Relaxed point defects in Pd3Pb (Pm-3m)

Each is one defect in a periodic cell, named by the atoms that it adds and removes. Nearby atoms may have rearranged, and its site needn't be the most stable one. Unless it was free, the lattice is the bulk crystal's, which may come from another functional.

One Pd vacancy (Pb12Pd35), relaxed in PBEsol:
47
Lattice="4.0369 8.0738 4.0369 4.0369 4.0369 -8.0738 -8.0738 4.0369 4.0369" pbc="T T T"
Pb 4.038 4.102 -8.006
Pb 4.036 8.009 -4.105
Pd 2.01 6.049 -4.043
Pd -2.016 6.065 -4.028
Pb 0 8.074 -4.037
Pd 6.055 10.092 -4.037
Pd 0.002 2.02 -2.002
Pd -2.017 4.033 -2.003
Pd 2.018 4.037 -2.018
Pd 0.002 6.022 -1.988
Pd -4.04 6.066 -2.018
Pd 4.035 6.054 -2.035
Pd -2.01 8.072 -2.015
Pd 2.015 8.061 -2.03
Pd -0.005 10.091 -2.017
Pd 4.025 10.06 -2.043
Pd -2.005 12.115 -2.015
Pd 2.018 12.111 -2.018
Pd 6.042 12.106 -2.022
Pb -4.04 8.136 -0.067
Pd -2.018 2.019 0.011
Pd 2.026 6.046 0.008
Pd -2.018 6.055 0
Pb 0.012 8.067 0.001
Pb 4.037 8.074 0
Pd -2.019 10.092 -0.011
Pd 2.024 10.086 0
Pd 6.048 10.101 -0.008
Pb 0.01 12.116 0.002
Pb 4.027 12.105 0.001
Pb 0.003 3.975 0.067
Pd -4.032 2.02 2.017
Pd -2.027 4.039 2.015
Pd -6.052 4.05 2.03
Pd 0.003 6.044 2.018
Pd -4.039 6.088 1.988
Pd -2.02 8.077 2.003
Pd 2.025 8.075 2.034
Pd 0 10.092 2.018
Pd -2.025 12.109 2.002
Pd -2.021 6.046 4.028
Pd -6.047 6.062 4.043
Pb -4.027 8.08 4.036
Pb -0.01 8.069 4.035
Pd -2.024 10.099 4.036
Pb -0.012 12.118 4.036
Pd -4.025 10.125 6.08
